Relaxed structures from a DFT study of these cases:
- W on Zr's site in Al3Zr (I4/mmm)
- W on Al's site in Al3Zr (I4/mmm)

They can include metastable forms and reference structures, such as a clean host or a free molecule. Learned potentials proposed many of the starting structures, and made any amorphous part.

A periodic cell (Al150WZr49), relaxed in r2SCAN:
200
Lattice="10.0055 -10.0055 -8.6106 10.0055 10.0055 8.6106 -10.0055 -10.0055 8.6106" pbc="T T T"
Al 8.004 -8.004 -6.449
Al 6.006 -12.007 -4.304
Al 8.004 -10.008 -4.304
Al 6.005 -8.005 -4.304
Al 10.004 -8.005 -4.304
Al 8.004 -6.006 -4.304
Al 12.007 -6.003 -4.306
Al 6.006 -6.007 -2.16
Al 10.003 -6.007 -2.16
Al 6.008 -10.011 -2.145
Zr 4.012 -12.007 -2.041
Zr 4.008 -8.01 -2.04
Zr 8.004 -8.014 -2.041
Zr 4.001 -4.004 -2.047
Zr 8.004 -4.004 -2.045
Zr 12.008 -4.004 -2.047
Al 0.002 -18.01 -0.001
Al 2.007 -16.007 0.003
Al 0.002 -14.008 -0.001
Al 4.021 -13.999 0.006
Al 2.009 -12.007 0.003
Al 6.049 -12.007 0.04
Al 8.004 -10.051 0.04
Al 0.002 -10.005 -0.001
Al 4.021 -10.014 0.006
Al 2.007 -8.007 0.003
Al 6.012 -8.023 0.006
Al 9.996 -8.023 0.006
Al 0.002 -6.003 -0.001
Al 4.004 -6.009 0.003
Al 8.004 -6.011 0.003
Al 12.004 -6.009 0.003
Al 2.001 -4.005 -0.001
Al 6.003 -4.004 -0.001
Al 10.006 -4.004 -0.001
Al 14.008 -4.005 -0.001
Al 0.003 -2.001 -0.002
Al 4 -2.001 0
Al 8.004 -2.001 0
Al 12.009 -2.001 0
Al 16.006 -2.001 -0.002
Zr 0.002 -16.007 2.046
Zr 0.002 -12.007 2.044
Zr 0.002 -8.006 2.046
Zr 4.016 -8.019 2.049
Zr 0.001 -4.003 2.045
Zr 4.003 -4.004 2.046
Zr 8.004 -4.004 2.044
Zr 12.005 -4.004 2.046
Zr 0.001 0.001 2.045
Zr 4.003 0.002 2.046
Zr 8.004 0.002 2.044
Zr 12.005 0.002 2.046
Zr 16.008 0.001 2.045
Zr 4.012 -12.007 2.052
Zr 8.004 -8.015 2.052
Al -2.001 -14.007 2.161
Al 2.007 -14.005 2.163
Al -2.001 -10.006 2.161
Al 2.007 -10.008 2.163
Al 6.047 -10.049 2.176
Al -2.001 -6.004 2.162
Al 2.006 -6.008 2.162
Al 6.006 -6.009 2.163
Al 10.003 -6.009 2.163
Al -2.001 -2.001 2.159
Al 2.002 -2.001 2.162
Al 6.004 -2.001 2.161
Al 10.005 -2.001 2.161
Al 14.007 -2.001 2.162
Al 2.006 2.006 2.162
Al 6.006 2.007 2.163
Al 10.003 2.007 2.163
Al 14.003 2.006 2.162
Al -4.003 -14.009 4.306
Al 0.001 -14.009 4.306
Al 4.012 -14.003 4.302
Al -2.001 -12.007 4.304
Al 2.001 -12.007 4.306
Al 6.032 -12.007 4.296
Al -4.003 -10.004 4.306
Al 0.001 -10.004 4.306
Al 4.012 -10.01 4.302
Al 8.004 -10.034 4.296
Al -2.001 -8.002 4.306
Al 2.002 -8.005 4.305
Al 6.008 -8.014 4.302
Al 10.001 -8.014 4.302
Al -4.001 -6.003 4.307
Al -0.001 -6.003 4.307
Al 4.003 -6.004 4.305
Al 8.004 -6.004 4.306
Al 12.006 -6.004 4.305
Al -2.001 -4 4.306
Al 2.001 -4.001 4.307
Al 6.002 -4.003 4.306
Al 10.007 -4.003 4.306
Al 14.008 -4.001 4.307
Al -0.002 -2.001 4.306
Al 3.999 -2.001 4.306
Al 8.004 -2.001 4.304
Al 12.009 -2.001 4.306
Al 2.001 -0.001 4.307
Al 6.002 0.001 4.306
Al 10.007 0.001 4.306
Al 14.008 -0.001 4.307
Al 4.003 2.002 4.305
Al 8.004 2.001 4.306
Al 12.006 2.002 4.305
Al 6.008 4.012 4.302
Al 10.001 4.012 4.302
Al 14.007 4.003 4.305
Al -4.003 -12.007 6.45
Al 0 -12.007 6.45
Al 4.001 -12.007 6.457
Al -4 -8.001 6.451
Al -0.002 -8.001 6.451
Al 4.002 -8.004 6.451
Al 8.004 -8.003 6.457
Al -3.997 -3.997 6.466
Al -0.005 -3.997 6.466
Al 3.998 -4 6.451
Al 8.004 -4.003 6.45
Al 12.01 -4 6.451
Zr -2.001 -2.001 6.542
Al -0.005 -0.005 6.466
Al 3.998 -0.002 6.451
Al 8.004 0 6.45
Al 12.01 -0.002 6.451
Al 4.002 4.002 6.451
Al 8.004 4.001 6.457
Al 12.007 4.002 6.451
Zr -6.005 -10.004 6.564
Zr -2.001 -10.004 6.565
Zr 2.002 -10.004 6.564
Zr 6.008 -10.01 6.551
Zr -5.997 -5.997 6.571
Zr -2.001 -5.993 6.57
Zr 1.995 -5.997 6.571
Zr 6.001 -6.005 6.564
Zr 10.007 -6.005 6.564
Zr 1.991 -2.001 6.57
Zr 6.002 -2.001 6.565
Zr 10.007 -2.001 6.565
Zr 1.995 1.995 6.571
Zr 6.001 2.002 6.564
Zr 10.007 2.002 6.564
Zr 6.008 6.008 6.551
Zr 10.001 6.008 6.551
Al -8.004 -10.003 8.609
Al -4.003 -10.003 8.61
Al 0 -10.003 8.61
Al 4.002 -10.003 8.609
Al 8.004 -10.003 8.608
Al -6.001 -7.999 8.613
Al -2.001 -7.996 8.613
Al 1.999 -7.999 8.613
Al 6.001 -8.004 8.609
Al -3.993 -5.985 8.616
Al -0.009 -5.985 8.616
Al 3.997 -6.001 8.613
Al 8.004 -6.005 8.611
Al 1.982 -3.993 8.616
Al 6.001 -4.003 8.61
Al 3.994 -2.001 8.613
Al 8.004 -2.001 8.611
Al 1.982 -0.009 8.616
Al 6.001 0 8.61
Al 3.997 1.999 8.613
Al 8.004 2.003 8.611
Al 6.001 4.002 8.609
Al 8.004 6.001 8.608
Al -2.001 -3.956 8.651
Al -0.046 -2.001 8.651
Zr -5.989 -5.989 10.66
Zr -2.001 -5.993 10.662
Zr 1.987 -5.989 10.66
Zr 6.001 -6.002 10.656
W -2.001 -2.001 10.688
Zr 1.991 -2.001 10.662
Zr 6.001 -2.001 10.655
Zr 1.987 1.987 10.66
Zr 6.001 2 10.656
Zr 6.003 6.003 10.655
Al -3.959 -3.959 10.787
Al -0.043 -3.959 10.787
Al 3.996 -3.999 10.774
Al -0.043 -0.043 10.787
Al 3.996 -0.003 10.774
Al 3.998 3.998 10.772
Al -2.001 -3.974 12.907
Al 1.992 -3.997 12.912
Al -0.029 -2.001 12.907
Al 4.002 -2.001 12.916
Al 1.992 -0.005 12.912
Al 4.002 2.001 12.916
Al -2.001 -2.001 15.087
Al 2.002 -2.001 15.068
Al 2.001 2.001 15.062
Zr -0.005 -0.005 15.162

A periodic cell (Al149WZr50), relaxed in r2SCAN:
200
Lattice="10.0055 -10.0055 -8.6106 10.0055 10.0055 8.6106 -10.0055 -10.0055 8.6106" pbc="T T T"
Al 8.004 -11.989 -6.582
Al 8.004 -8.022 -6.582
Al 12.002 -7.995 -6.468
Al 6.03 -12.02 -4.312
Al 8.004 -10.005 -4.292
Al 6.03 -7.991 -4.312
Al 9.979 -7.991 -4.312
Al 8.004 -5.999 -4.311
Al 12.007 -6.004 -4.305
Al 6.011 -10.005 -2.17
Al 9.998 -10.005 -2.17
Al 6.005 -5.999 -2.163
Al 10.004 -5.999 -2.163
Zr 3.998 -16.01 -2.041
Zr 4.007 -12.005 -2.047
Zr 4.007 -8.006 -2.047
Zr 8.004 -7.998 -2.035
Zr 12.002 -8.006 -2.047
Zr 3.998 -4.001 -2.041
Zr 8.004 -3.996 -2.04
Zr 12.011 -4.001 -2.041
Al 1.989 -16.018 0
Al 0.003 -14 0
Al 4.003 -14.007 0
Al 2.004 -12.002 0
Al 6.003 -12.01 0
Al 0.001 -10.005 0
Al 4.004 -10.005 0
Al 8.004 -10.005 0
Al 2.004 -8.009 0
Al 6.003 -8.001 0
Al 10.006 -8.001 0
Al 0.003 -6.01 0
Al 4.003 -6.004 0
Al 8.004 -5.997 0
Al 12.006 -6.004 0
Al 1.989 -3.993 0
Al 6.002 -4 0
Al 10.007 -4 0
Al 14.02 -3.993 0
Al 4.003 -2 0
Al 8.004 -1.998 0
Al 12.005 -2 0
Al 16.079 -1.98 0
Al 1.995 0 0
Al 6.003 0 0
Al 10.006 0 0
Al 14.013 0 0
W 18.01 0 0
Zr 3.998 -16.01 2.041
Zr 0.002 -12.001 2.047
Zr 4.007 -12.005 2.047
Zr 0.002 -8.01 2.047
Zr 4.007 -8.006 2.047
Zr 8.004 -7.998 2.035
Zr 12.002 -8.006 2.047
Zr 3.998 -4.001 2.041
Zr 8.004 -3.996 2.04
Zr 12.011 -4.001 2.041
Zr 3.997 0 2.043
Zr 8.004 0 2.044
Zr 12.012 0 2.043
Zr 0.002 -15.991 2.052
Zr 0.002 -4.02 2.052
Al 1.997 -2.01 2.142
Al 14.012 -2.01 2.142
Zr 0.004 0 2.068
Zr 16.005 0 2.068
Al 14.012 2.01 2.142
Al -2.001 -13.998 2.166
Al 2.003 -14.001 2.164
Al -2.001 -10.005 2.163
Al 2.006 -10.005 2.167
Al 6.011 -10.005 2.17
Al 9.998 -10.005 2.17
Al -2.001 -6.013 2.166
Al 2.003 -6.01 2.164
Al 6.005 -5.999 2.163
Al 10.004 -5.999 2.163
Al 6.001 -1.999 2.164
Al 10.008 -1.999 2.164
Al 6.001 1.999 2.164
Al 10.008 1.999 2.164
Al -4.002 -14.003 4.308
Al 0 -14.003 4.308
Al 4.002 -14.007 4.305
Al -2.001 -12.003 4.307
Al 2.005 -12.007 4.306
Al 6.03 -12.02 4.312
Al -4.006 -10.005 4.308
Al 0.004 -10.005 4.308
Al 4.001 -10.005 4.311
Al 8.004 -10.005 4.292
Al -2.001 -8.008 4.307
Al 2.005 -8.004 4.306
Al 6.03 -7.991 4.312
Al 9.979 -7.991 4.312
Al -4.002 -6.008 4.308
Al 0 -6.008 4.308
Al 4.002 -6.004 4.305
Al 8.004 -5.999 4.311
Al 12.007 -6.004 4.305
Al -2.001 -4.006 4.299
Al 2.001 -4.002 4.306
Al 6.004 -3.997 4.302
Al 10.005 -3.997 4.302
Al 14.008 -4.002 4.306
Al -0.026 -2.015 4.299
Al 3.998 -2.002 4.305
Al 8.004 -1.997 4.303
Al 12.01 -2.002 4.305
Al 2.002 0 4.299
Al 5.999 0 4.303
Al 10.01 0 4.303
Al 14.007 0 4.299
Al 3.998 2.002 4.305
Al 8.004 1.997 4.303
Al 12.01 2.002 4.305
Al 6.004 3.997 4.302
Al 10.005 3.997 4.302
Al 14.008 4.002 4.306
Al -4.005 -12.005 6.447
Al 0.002 -12.005 6.447
Al -4.005 -8.006 6.447
Al 0.002 -8.006 6.447
Al -4.001 -4.007 6.448
Al -0.001 -4.007 6.448
Al 4.001 -3.995 6.446
Al 8.004 -3.992 6.445
Al 12.008 -3.995 6.446
Al 3.998 0 6.444
Al 8.004 0 6.447
Al 12.011 0 6.444
Al 4.001 3.995 6.446
Al 8.004 3.992 6.445
Al 12.008 3.995 6.446
Al 4.006 -12.016 6.468
Zr 6 -10.005 6.542
Al 4.006 -7.995 6.468
Al 12.002 -7.995 6.468
Al 8.004 -11.989 6.582
Zr -6.009 -10.005 6.568
Zr -2.001 -10.005 6.567
Zr 2.007 -10.005 6.568
Al 8.004 -8.022 6.582
Zr -2.001 -6.009 6.57
Zr 2.006 -6.004 6.569
Zr 6.001 -5.986 6.559
Zr 10.008 -5.986 6.559
Zr -2.001 -2.008 6.576
Zr 1.997 -2 6.564
Zr 6.001 -1.996 6.564
Zr 10.007 -1.996 6.564
Zr 6.001 1.996 6.564
Zr 10.007 1.996 6.564
Zr 6.001 5.986 6.559
Zr 10.008 5.986 6.559
Al -6.002 -8.006 8.611
Al -2.001 -8.007 8.611
Al 2 -8.006 8.611
Al 6.073 -8.025 8.611
Al 9.935 -8.025 8.611
Al -4.004 -6.005 8.611
Al 0.002 -6.005 8.611
Al 4.014 -6.012 8.611
Al 8.004 -5.977 8.611
Al -2.001 -4.009 8.611
Al 2 -4.002 8.611
Al 6 -3.995 8.611
Al 0 -2.004 8.611
Al 4 -1.996 8.611
Al 8.004 -2.001 8.611
Al 1.999 0 8.611
Al 6.002 0 8.611
Al 4 1.996 8.611
Al 8.004 2.001 8.611
Al 6 3.995 8.611
Al 8.004 5.977 8.611
Al 9.935 8.025 8.611
Zr -2.001 -2.008 10.646
Zr -2.001 -6.009 10.651
Zr 2.006 -6.004 10.652
Zr 6.001 -5.986 10.662
Zr 1.997 -2 10.657
Zr 6.001 -1.996 10.657
Zr 6.001 1.996 10.657
Zr 6.001 5.986 10.662
Al -4.001 -4.007 10.773
Al -0.001 -4.007 10.773
Al 4.001 -3.995 10.775
Al 3.998 0 10.777
Al 4.001 3.995 10.775
Al -2.001 -4.006 12.922
Al 2.001 -4.002 12.915
Al -0.026 -2.015 12.922
Al 3.998 -2.002 12.917
Al 2.002 0 12.922
Al 3.998 2.002 12.917
Al 1.997 -2.01 15.079
Zr 0.004 0 15.153

A periodic cell (Al149WZr50), relaxed in r2SCAN:
200
Lattice="10.0055 -10.0055 -8.6106 10.0055 10.0055 8.6106 -10.0055 -10.0055 8.6106" pbc="T T T"
Al 8.007 -8.009 -6.456
Al 6.01 -12.007 -4.303
Al 8.007 -10.008 -4.305
Al 6.007 -8.009 -4.305
Al 10.005 -8.011 -4.308
Al 8.01 -6.008 -4.306
Al 12.001 -6.008 -4.306
Al 6.008 -10.008 -2.155
Al 6.011 -6.009 -2.158
Al 10.005 -6.006 -2.155
Al 14 -6.009 -2.158
Zr 4.005 -12.007 -2.042
Zr 4.004 -8.006 -2.045
Zr 8.011 -8.012 -2.034
Zr 4.021 -4.006 -2.044
Zr 8.01 -4.005 -2.045
Zr 12.001 -4.005 -2.045
Zr 15.99 -4.006 -2.044
Al 2.001 -16.008 -0.005
Al 0 -14.01 -0.002
Al 4.002 -14.008 0.005
Al 2.003 -12.007 0.002
Al 6.017 -12.007 0.021
Al 0 -10.004 -0.002
Al 4.002 -10.005 0.005
Al 8.016 -10.008 0.022
Al 2.001 -8.005 -0.005
Al 6.003 -8.002 0.004
Al 10.005 -8 0.014
Al 4.005 -6.004 -0.004
Al 7.999 -6 0.002
Al 12.012 -6 0.002
Al 1.998 -3.99 -0.022
Al 6.007 -4.007 -0.002
Al 10.005 -4.002 0
Al 14.004 -4.007 -0.002
Al 4.007 -2.001 -0.014
Al 8.005 -2.001 0
Al 12.006 -2.001 0
Al 16.004 -2.001 -0.014
Al 10.005 0 0
Zr 0 -16.012 2.042
Zr 0 -12.007 2.044
Zr 3.997 -12.007 2.048
Zr 0 -8.001 2.042
Zr 4 -8.002 2.045
Zr 8.001 -7.986 2.044
Zr 12.01 -7.986 2.044
Zr 0 -4 2.039
Zr 3.995 -3.995 2.034
Zr 8.002 -3.996 2.045
Zr 12.009 -3.996 2.045
Zr 0 -0.002 2.039
Zr 3.995 -0.007 2.034
Zr 8.002 -0.006 2.045
Zr 12.009 -0.006 2.045
Zr 16.016 -0.007 2.034
Zr 8.002 -12.007 2.089
Al -1.998 -14.01 2.162
Al 1.998 -14.01 2.162
Al -1.998 -10.003 2.162
Al 1.998 -10.003 2.162
Al 6.001 -9.998 2.189
Al -1.999 -5.999 2.155
Al 1.999 -5.999 2.155
Al 5.998 -5.996 2.158
Al 10.005 -5.991 2.156
Al 14.013 -5.996 2.158
Al -1.994 -2.001 2.155
Al 1.994 -2.001 2.155
Al 6 -2.001 2.155
Al 10.005 -2.001 2.167
Al 14.011 -2.001 2.155
Al 1.999 1.997 2.155
Al 5.998 1.994 2.158
Al 10.005 1.989 2.156
Al 14.013 1.994 2.158
Al -3.987 -14.014 4.309
Al 0 -14.01 4.305
Al 3.987 -14.014 4.309
Al -1.996 -12.007 4.307
Al 1.996 -12.007 4.307
Al 5.951 -12.007 4.324
Al -3.987 -9.999 4.309
Al 0 -10.003 4.305
Al 3.987 -9.999 4.309
Al 8.017 -10.018 4.305
Al -1.995 -8 4.305
Al 1.995 -8 4.305
Al 6.004 -8.005 4.305
Al 10.005 -7.952 4.287
Al -3.998 -5.999 4.305
Al 0 -5.997 4.303
Al 3.998 -5.999 4.305
Al 7.998 -5.988 4.301
Al 12.013 -5.988 4.301
Al -1.999 -4 4.305
Al 1.999 -4 4.305
Al 5.999 -3.996 4.306
Al 10.005 -3.997 4.303
Al 14.012 -3.996 4.306
Al 0 -2.001 4.305
Al 3.996 -2.001 4.308
Al 8.002 -2.001 4.306
Al 12.009 -2.001 4.306
Al 1.999 -0.002 4.305
Al 5.999 -0.006 4.306
Al 10.005 -0.005 4.303
Al 14.012 -0.006 4.306
Al 3.998 1.997 4.305
Al 7.998 1.986 4.301
Al 12.013 1.986 4.301
Al 10.005 3.95 4.287
Al 6.004 4.003 4.305
Al 14.007 4.003 4.305
Al 0 -12.007 6.444
Al 7.997 -8.003 6.421
Al 8.002 -3.999 6.449
Al 12.009 -3.999 6.449
Al 8.002 -0.003 6.449
Al 12.009 -0.003 6.449
Al 7.997 4 6.421
Al 12.014 4 6.421
Al -3.99 -12.007 6.455
Al 3.99 -12.007 6.455
Zr 10.005 -10.003 6.522
Al -3.995 -7.999 6.452
Al 0 -8.001 6.455
Al 3.995 -7.999 6.452
Al -3.998 -4 6.456
Al 0 -3.995 6.456
Al 3.998 -4 6.456
Al 0 -0.007 6.456
Al 3.998 -0.002 6.456
Zr 10.005 6.001 6.522
Zr -5.985 -10.002 6.567
Zr -1.995 -10.003 6.566
Zr 1.995 -10.003 6.566
Zr 5.985 -10.002 6.567
Zr -6.001 -6.001 6.565
Zr -1.994 -5.996 6.576
Zr 1.994 -5.996 6.576
Zr 6.001 -6.001 6.565
Zr 10.005 -5.998 6.563
Zr -1.999 -2.001 6.572
Zr 1.999 -2.001 6.572
Zr 6 -2.001 6.569
Zr 10.005 -2.001 6.567
Zr 1.994 1.994 6.576
Zr 6.001 1.999 6.565
Zr 10.005 1.996 6.563
Al -8.007 -10.017 8.588
Al -3.999 -10 8.609
Al 3.999 -10 8.609
Al 8.007 -10.017 8.588
Al -6.001 -8.004 8.607
Al -2.006 -8.008 8.613
Al 2.006 -8.008 8.613
Al 6.001 -8.004 8.607
Al 10.005 -8.018 8.59
Al -4.003 -6.006 8.615
Al 0 -6.008 8.625
Al 4.003 -6.006 8.615
Al 8.004 -6.003 8.606
Al -1.989 -4 8.633
Al 1.989 -4 8.633
Al 6.004 -4.002 8.616
Al 0 -2.001 8.619
Al 3.988 -2.001 8.632
Al 8.002 -2.001 8.612
Al 1.989 -0.003 8.633
Al 6.004 0 8.616
Al 4.003 2.004 8.615
Al 8.004 2.001 8.606
Al 6.001 4.002 8.607
Al 10.005 4.016 8.59
Al 8.007 6.015 8.588
Al 10.005 8.004 8.602
Zr 6.011 6.01 10.645
Zr -6.005 -6.005 10.656
Zr -2.005 -6.022 10.654
Zr 2.005 -6.022 10.654
Zr 6.005 -6.005 10.656
Zr 2.003 -2.001 10.699
Zr 6.009 -2.001 10.658
Zr 6.005 2.003 10.656
Al -4.004 -4.01 10.8
Al 4.004 -4.01 10.8
Al 4.004 0.007 10.8
Al 0 -3.991 10.91
Al 0 -0.011 10.91
Al -1.988 -3.989 12.916
Al 1.988 -3.989 12.916
W 0 -2.001 12.916
Al 4.055 -2.001 12.934
Al 1.988 -0.013 12.916
Al 4.002 2 12.916
Al -1.99 -2.001 14.922
Al 1.99 -2.001 14.922
Al 2.009 2.003 15.032

A periodic cell (Al149WZr50), relaxed in r2SCAN:
200
Lattice="10.0055 -10.0055 -8.6106 10.0055 10.0055 8.6106 -10.0055 -10.0055 8.6106" pbc="T T T"
Al 8.004 -8.011 -6.449
Al 6.007 -12.007 -4.311
Al 8.004 -10.009 -4.311
Al 6.007 -8.012 -4.308
Al 10.002 -8.012 -4.308
Al 8.004 -6.007 -4.309
Al 12 -6.012 -4.308
Al 6.007 -10.01 -2.154
Al 6.007 -6.008 -2.16
Al 10.002 -6.008 -2.16
Zr 4.008 -12.007 -2.041
Zr 4.012 -8.014 -2.044
Zr 8.004 -8.01 -2.041
Zr 4.011 -4.005 -2.045
Zr 8.004 -4.006 -2.047
Zr 11.998 -4.005 -2.045
Al 16.083 -2.001 -0.064
Al 18.01 -0.074 -0.064
Al 2.003 -16.003 -0.001
Al 0.002 -14.004 -0.001
Al 4.005 -14.004 0.008
Al 2.005 -12.007 0.002
Al 6.009 -12.007 0.018
Al 0.002 -10.009 -0.001
Al 4.005 -10.009 0.008
Al 8.004 -10.011 0.018
Al 2.003 -8.01 -0.001
Al 6.006 -8.007 0.008
Al 10.002 -8.007 0.008
Al 4.008 -6.005 -0.001
Al 8.004 -6.007 0.002
Al 12.001 -6.005 -0.001
Al 1.999 -3.992 -0.003
Al 6.007 -4.004 -0.001
Al 10.002 -4.004 -0.001
Al 14.009 -3.992 -0.003
Al 4.016 -2.001 -0.004
Al 8.004 -2.001 -0.002
Al 11.993 -2.001 -0.004
Al 1.999 -0.01 -0.003
Al 14.009 -0.01 -0.003
Zr -0.003 -16.012 2.04
Zr 0 -12.007 2.044
Zr -0.003 -8.001 2.04
Zr 3.998 -8 2.043
Zr -0.004 -3.999 2.036
Zr 3.999 -3.999 2.04
Zr 8.004 -4.002 2.044
Zr 12.01 -3.999 2.04
Zr -0.004 -0.004 2.036
Zr 3.999 -0.003 2.04
Zr 8.004 0 2.044
Zr 12.01 -0.003 2.04
Zr 16.012 -0.004 2.036
Zr 4.007 -12.007 2.062
Zr 8.004 -8.009 2.062
Al -2.001 -2.001 2.149
Al -2.001 -14.007 2.16
Al 2 -14.008 2.163
Al -2.001 -10.006 2.16
Al 2 -10.005 2.163
Al 6 -10.002 2.184
Al -2.001 -5.997 2.162
Al 1.998 -6 2.161
Al 6.003 -6.003 2.163
Al 10.006 -6.003 2.163
Al 1.995 -2.001 2.162
Al 6.004 -2.001 2.16
Al 10.005 -2.001 2.16
Al 14.014 -2.001 2.162
Al 1.998 1.998 2.161
Al 6.003 2 2.163
Al 10.006 2 2.163
Al 14.011 1.998 2.161
Al -3.999 -14.011 4.305
Al -0.003 -14.011 4.305
Al 3.987 -14.019 4.31
Al -2.001 -12.007 4.304
Al 1.991 -12.007 4.308
Al 5.972 -12.007 4.348
Al -3.999 -10.003 4.305
Al -0.003 -10.003 4.305
Al 3.987 -9.994 4.31
Al 8.004 -9.974 4.348
Al -2.001 -8 4.302
Al 1.994 -7.995 4.303
Al 5.992 -7.989 4.31
Al 10.016 -7.989 4.31
Al -3.998 -5.996 4.303
Al -0.004 -5.996 4.303
Al 3.993 -5.996 4.303
Al 8.004 -5.993 4.308
Al 12.016 -5.996 4.303
Al -2.001 -3.998 4.3
Al 1.994 -3.998 4.303
Al 6 -3.999 4.305
Al 10.008 -3.999 4.305
Al 14.015 -3.998 4.303
Al -0.004 -2.001 4.3
Al 3.998 -2.001 4.302
Al 8.004 -2.001 4.304
Al 12.011 -2.001 4.302
Al 1.994 -0.004 4.303
Al 6 -0.003 4.305
Al 10.008 -0.003 4.305
Al 14.015 -0.004 4.303
Al 3.993 1.994 4.303
Al 8.004 1.991 4.308
Al 12.016 1.994 4.303
Al 5.992 3.987 4.31
Al 10.016 3.987 4.31
Al 14.015 3.993 4.303
Al -3.996 -12.007 6.447
Al -0.006 -12.007 6.447
Al 8.004 -3.996 6.447
Al 8.004 -0.006 6.447
Al 3.976 -12.007 6.453
Zr 5.972 -9.975 6.544
Al -3.999 -7.999 6.45
Al -0.003 -7.999 6.45
Al 3.986 -7.988 6.457
Al 8.004 -7.978 6.453
Al -3.998 -3.998 6.457
Al -0.004 -3.998 6.457
Al 3.997 -3.999 6.45
Al 12.012 -3.999 6.45
Al -0.004 -0.004 6.457
Al 3.997 -0.003 6.45
Al 12.012 -0.003 6.45
Al 3.986 3.986 6.457
Al 8.004 3.976 6.453
Al 12.023 3.986 6.457
Zr 5.972 5.972 6.544
Zr 10.036 5.972 6.544
Zr -5.994 -10.003 6.566
Zr -2.001 -10.002 6.563
Zr 1.992 -10.003 6.566
Zr -5.993 -5.993 6.567
Zr -2.001 -5.997 6.57
Zr 1.991 -5.993 6.567
Zr 6 -5.994 6.566
Zr 10.008 -5.994 6.566
Zr -2.001 -2.001 6.573
Zr 1.995 -2.001 6.57
Zr 5.999 -2.001 6.563
Zr 10.009 -2.001 6.563
Zr 1.991 1.991 6.567
Zr 6 1.992 6.566
Zr 10.008 1.992 6.566
Al 8.004 6.077 8.547
Al 9.932 8.004 8.547
Al -3.999 -10.003 8.61
Al -0.004 -10.003 8.61
Al -5.998 -8.003 8.609
Al -2.001 -8.001 8.612
Al 1.996 -8.003 8.609
Al 6.013 -8.006 8.607
Al 9.996 -8.006 8.607
Al -3.999 -6 8.618
Al -0.003 -6 8.618
Al 4.001 -5.998 8.609
Al 8.004 -5.989 8.606
Al -2.001 -3.996 8.628
Al 1.998 -3.999 8.618
Al 6.001 -3.999 8.61
Al -0.006 -2.001 8.628
Al 3.999 -2.001 8.612
Al 8.004 -2.001 8.608
Al 1.998 -0.003 8.618
Al 6.001 -0.004 8.61
Al 4.001 1.996 8.609
Al 8.004 1.987 8.606
Al 6.013 4.004 8.607
Al 9.996 4.004 8.607
Zr 6.007 6.007 10.646
Zr -6.008 -6.008 10.654
Zr -2.001 -5.999 10.673
Zr 2.005 -6.008 10.654
Zr 6.006 -6.007 10.651
Zr -2.001 -2.001 10.701
Zr 1.997 -2.001 10.673
Zr 6.003 -2.001 10.654
Zr 2.005 2.005 10.654
Zr 6.006 2.005 10.651
Al -4.006 -4.006 10.795
Al 0.004 -4.006 10.795
Al 4.003 -4.003 10.774
Al 0.004 0.004 10.795
Al 4.003 0.001 10.774
Al 4.005 4.005 10.772
Al 2.016 -4.013 12.92
Al 4.012 -2.001 12.919
Al 2.016 0.011 12.92
Al 4.009 2.01 12.914
Al -2.001 -4.033 12.959
Al 0.031 -2.001 12.959
W -2.001 -2.001 14.969
Al 2.027 -2.001 15.063
Al 2.017 2.017 15.068
Zr 0.031 0.031 15.155
